Relaxed structures: P-4m2 Ga2AsP(001) [zincblende (100)] on P63mc MgTe(11-20)

4 cells of Ga2AsP(001) on 1 of MgTe(11-20), with [010] along [0001]; the film is strained by +0.8% and −5.0% in the plane and +1.9% along its normal. The learned potential PET-MAD placed the film on the substrate, for up to three pairs of terminations. DFT then relaxed up to 6 Å on each side of the interface, with the rest of the substrate held and the rest of the film rigid, and the same atoms of each slab alone.

The interface (16 As, 32 Ga, 16 Mg, 16 P and 16 Te atoms), relaxed in r2SCAN+rVV10:
96
Lattice="7.4361 0 0 0 7.8884 0 0 0 51.84" pbc="T T F"
Te 4.574 1.471 6.613
Te 0.86 6.427 6.616
Mg 7.114 0.871 7.334
Mg 3.399 7.025 7.336
Mg 3.771 2.609 8.998
Mg 0.056 5.284 8.996
Te 0.951 2.617 9.07
Te 4.671 5.275 9.067
Mg 0.02 1.315 11.346
Te 4.665 1.315 11.346
Te 0.947 6.574 11.346
Mg 3.738 6.574 11.346
Te 0.947 2.63 13.623
Mg 3.738 2.63 13.623
Mg 0.02 5.259 13.623
Te 4.665 5.259 13.623
Mg 0.02 1.315 15.9
Te 4.665 1.315 15.9
Te 0.947 6.574 15.9
Mg 3.738 6.574 15.9
Te 1.006 2.663 18.091
Te 4.725 5.224 18.091
Mg 3.802 2.591 18.254
Mg 0.085 5.297 18.254
Mg 0.041 1.23 20.251
Mg 3.759 6.657 20.251
Te 4.725 1.316 20.603
Te 1.007 6.571 20.604
Te 1.189 2.889 22.148
Te 4.907 4.998 22.15
Mg 3.703 2.24 23.186
Mg 7.422 5.645 23.186
Ga 0.072 2.037 24.277
Ga 3.791 5.848 24.28
P 3.569 0.141 24.945
P 7.286 7.745 24.946
P 3.473 3.811 25.257
P 7.189 4.073 25.257
Ga 5.431 0.004 26.433
Ga 1.713 7.881 26.432
Ga 1.627 3.928 26.657
Ga 5.346 3.957 26.658
As 1.655 1.908 27.969
As 5.397 1.926 27.956
As 1.678 5.958 27.956
As 5.374 5.976 27.97
Ga 3.527 1.952 29.466
Ga 7.244 1.953 29.484
Ga 3.525 5.931 29.484
Ga 7.245 5.932 29.466
P 3.526 3.942 30.799
P 7.244 3.942 30.799
P 3.526 7.886 30.799
P 7.244 7.886 30.799
Ga 1.667 3.942 32.211
Ga 5.386 3.942 32.211
Ga 1.667 7.886 32.211
Ga 5.386 7.886 32.211
As 1.667 1.97 33.634
As 5.385 1.97 33.634
As 1.667 5.914 33.634
As 5.385 5.914 33.634
Ga 3.526 1.97 35.143
Ga 7.245 1.97 35.143
Ga 3.526 5.914 35.143
Ga 7.245 5.914 35.143
P 3.526 3.942 36.467
P 7.244 3.942 36.467
P 3.526 7.886 36.467
P 7.244 7.886 36.467
Ga 1.667 3.942 37.879
Ga 5.386 3.942 37.879
Ga 1.667 7.886 37.879
Ga 5.386 7.886 37.879
As 1.667 1.97 39.302
As 5.385 1.97 39.302
As 1.667 5.914 39.302
As 5.385 5.914 39.302
Ga 3.526 1.97 40.811
Ga 7.245 1.97 40.811
Ga 3.526 5.914 40.811
Ga 7.245 5.914 40.811
P 3.525 0.01 42.122
P 3.526 3.93 42.122
P 7.243 3.954 42.122
P 7.244 7.874 42.122
Ga 1.667 0 43.556
Ga 5.385 0 43.555
Ga 1.667 3.944 43.555
Ga 5.385 3.944 43.556
As 1.28 1.972 45.057
As 5.771 1.971 45.065
As 2.052 5.915 45.065
As 4.999 5.916 45.057
Ga 3.526 1.968 45.248
Ga 7.244 5.912 45.248

The strained slab of P-4m2 Ga2AsP(001) [zincblende (100)] alone (16 As, 32 Ga and 16 P atoms), relaxed in r2SCAN+rVV10:
64
Lattice="7.4361 0 0 0 7.8884 0 0 0 33.6" pbc="T T F"
Ga 7.256 1.97 6.577
Ga 3.539 5.914 6.577
P 3.539 0.222 6.731
P 3.54 3.718 6.731
P 7.257 4.167 6.73
P 7.257 7.662 6.731
Ga 1.68 3.942 8.223
Ga 5.399 3.942 8.224
Ga 1.68 7.887 8.224
Ga 5.398 7.887 8.223
As 1.685 1.971 9.666
As 5.395 1.97 9.666
As 1.677 5.914 9.666
As 5.403 5.915 9.666
Ga 3.54 1.97 11.182
Ga 7.258 1.97 11.175
Ga 3.54 5.915 11.175
Ga 7.258 5.915 11.182
P 3.54 3.943 12.499
P 7.258 3.943 12.499
P 3.54 7.887 12.499
P 7.258 7.887 12.499
Ga 1.682 3.942 13.911
Ga 5.4 3.942 13.911
Ga 1.682 7.887 13.911
Ga 5.4 7.887 13.911
As 1.681 1.97 15.334
As 5.399 1.97 15.334
As 1.681 5.914 15.334
As 5.399 5.914 15.334
Ga 3.541 1.971 16.843
Ga 7.259 1.971 16.843
Ga 3.541 5.915 16.843
Ga 7.259 5.915 16.843
P 3.54 3.943 18.167
P 7.258 3.943 18.167
P 3.54 7.887 18.167
P 7.258 7.887 18.167
Ga 1.682 3.942 19.579
Ga 5.4 3.942 19.579
Ga 1.682 7.887 19.579
Ga 5.4 7.887 19.579
As 1.681 1.97 21.002
As 5.399 1.97 21.002
As 1.681 5.914 21.002
As 5.399 5.914 21.002
Ga 3.541 1.971 22.511
Ga 7.259 1.971 22.511
Ga 3.541 5.915 22.511
Ga 7.259 5.915 22.511
P 3.539 0.01 23.822
P 3.54 3.931 23.822
P 7.257 3.955 23.822
P 7.258 7.875 23.822
Ga 1.681 0 25.256
Ga 5.4 0 25.255
Ga 1.681 3.944 25.255
Ga 5.399 3.944 25.256
As 1.295 1.973 26.756
As 5.785 1.971 26.765
As 2.067 5.915 26.765
As 5.013 5.917 26.756
Ga 3.54 1.969 26.948
Ga 7.258 5.913 26.948

The interface (16 As, 32 Ga, 16 Mg, 16 P and 16 Te atoms), relaxed in r2SCAN+rVV10:
96
Lattice="7.4361 0 0 0 7.8884 0 0 0 51.84" pbc="T T F"
Te 4.574 1.471 6.569
Te 0.86 6.427 6.572
Mg 7.114 0.871 7.29
Mg 3.399 7.025 7.292
Te 0.951 2.617 9.026
Mg 3.771 2.609 8.955
Mg 0.056 5.284 8.952
Te 4.671 5.275 9.023
Mg 0.02 1.315 11.302
Te 4.665 1.315 11.302
Te 0.947 6.574 11.302
Mg 3.738 6.574 11.302
Te 0.947 2.63 13.579
Mg 3.738 2.63 13.579
Mg 0.02 5.259 13.579
Te 4.665 5.259 13.579
Mg 0.02 1.315 15.856
Te 4.665 1.315 15.856
Te 0.947 6.574 15.856
Mg 3.738 6.574 15.856
Te 0.983 2.665 18.057
Te 4.701 5.226 18.058
Mg 3.777 2.593 18.197
Mg 0.059 5.298 18.198
Mg 7.432 1.251 20.221
Mg 3.715 6.644 20.221
Te 4.677 1.311 20.543
Te 0.959 6.584 20.542
Te 1.108 2.877 22.164
Te 4.827 5.018 22.164
Mg 3.698 2.336 23.072
Mg 7.416 5.56 23.072
Ga 0.045 2.024 24.355
Ga 3.763 5.871 24.355
As 3.544 0.249 25.007
As 7.262 7.646 25.008
As 3.448 3.746 25.329
As 7.166 4.15 25.329
Ga 1.684 0.002 26.605
Ga 5.401 0.005 26.605
Ga 1.603 3.937 26.832
Ga 5.321 3.959 26.833
P 1.62 1.921 28.048
P 5.381 1.932 28.035
P 1.663 5.963 28.036
P 5.339 5.974 28.048
Ga 3.502 1.956 29.438
Ga 7.22 5.939 29.439
Ga 7.218 1.958 29.469
Ga 3.5 5.937 29.469
As 3.501 0.003 30.873
As 7.219 0.003 30.873
As 3.501 3.947 30.873
As 7.219 3.947 30.873
Ga 1.642 0.004 32.381
Ga 5.36 0.004 32.381
Ga 1.642 3.948 32.381
Ga 5.36 3.948 32.381
P 1.642 1.976 33.706
P 5.36 1.976 33.706
P 1.642 5.92 33.706
P 5.36 5.92 33.706
Ga 3.501 1.976 35.118
Ga 7.219 1.976 35.118
Ga 3.501 5.92 35.118
Ga 7.219 5.92 35.118
As 3.501 0.003 36.541
As 7.219 0.003 36.541
As 3.501 3.947 36.541
As 7.219 3.947 36.541
Ga 1.642 0.004 38.049
Ga 5.36 0.004 38.049
Ga 1.642 3.948 38.049
Ga 5.36 3.948 38.049
P 1.642 1.976 39.374
P 5.36 1.976 39.374
P 1.642 5.92 39.374
P 5.36 5.92 39.374
Ga 3.501 1.976 40.786
Ga 7.219 1.976 40.786
Ga 3.501 5.92 40.786
Ga 7.219 5.92 40.786
As 3.5 0.008 42.193
As 3.5 3.942 42.193
As 7.218 3.952 42.193
As 7.219 7.886 42.193
Ga 1.643 0.005 43.725
Ga 5.359 0.002 43.724
Ga 1.641 3.946 43.724
Ga 5.361 3.949 43.725
P 1.34 1.976 45.124
P 5.659 1.975 45.126
P 1.941 5.919 45.126
P 5.058 5.92 45.124
Ga 3.5 1.974 45.29
Ga 7.218 5.918 45.29

The strained slab of P-4m2 Ga2AsP(001) [zincblende (100)] alone (16 As, 32 Ga and 16 P atoms), relaxed in r2SCAN+rVV10:
64
Lattice="7.4361 0 0 0 7.8884 0 0 0 33.6" pbc="T T F"
Ga 7.223 1.978 6.603
Ga 3.504 5.922 6.604
As 3.505 0.335 6.743
As 3.505 3.621 6.743
As 7.223 4.279 6.742
As 7.224 7.565 6.742
Ga 1.646 0.005 8.347
Ga 5.365 0.005 8.346
Ga 1.646 3.949 8.346
Ga 5.365 3.949 8.347
P 1.639 1.977 9.692
P 5.375 1.977 9.692
P 1.657 5.921 9.693
P 5.357 5.921 9.693
Ga 3.507 1.977 11.098
Ga 7.225 1.977 11.11
Ga 3.507 5.921 11.11
Ga 7.225 5.921 11.097
As 3.507 0.005 12.52
As 7.226 0.005 12.52
As 3.507 3.949 12.52
As 7.226 3.949 12.52
Ga 1.649 0.005 14.029
Ga 5.367 0.005 14.029
Ga 1.649 3.949 14.029
Ga 5.367 3.949 14.029
P 1.648 1.977 15.354
P 5.367 1.977 15.354
P 1.648 5.921 15.354
P 5.367 5.921 15.354
Ga 3.508 1.977 16.765
Ga 7.226 1.977 16.765
Ga 3.508 5.921 16.765
Ga 7.226 5.921 16.765
As 3.507 0.005 18.188
As 7.226 0.005 18.188
As 3.507 3.949 18.188
As 7.226 3.949 18.188
Ga 1.649 0.005 19.697
Ga 5.367 0.005 19.697
Ga 1.649 3.949 19.697
Ga 5.367 3.949 19.697
P 1.648 1.977 21.022
P 5.367 1.977 21.022
P 1.648 5.921 21.022
P 5.367 5.921 21.022
Ga 3.508 1.977 22.433
Ga 7.226 1.977 22.433
Ga 3.508 5.921 22.433
Ga 7.226 5.921 22.433
As 3.506 0.009 23.84
As 3.507 3.943 23.841
As 7.225 3.954 23.84
As 7.225 7.887 23.841
Ga 1.649 0.006 25.373
Ga 5.366 0.003 25.372
Ga 1.648 3.947 25.372
Ga 5.368 3.95 25.373
P 1.347 1.977 26.771
P 5.666 1.976 26.773
P 1.948 5.92 26.773
P 5.065 5.921 26.771
Ga 3.506 1.976 26.937
Ga 7.225 5.92 26.937
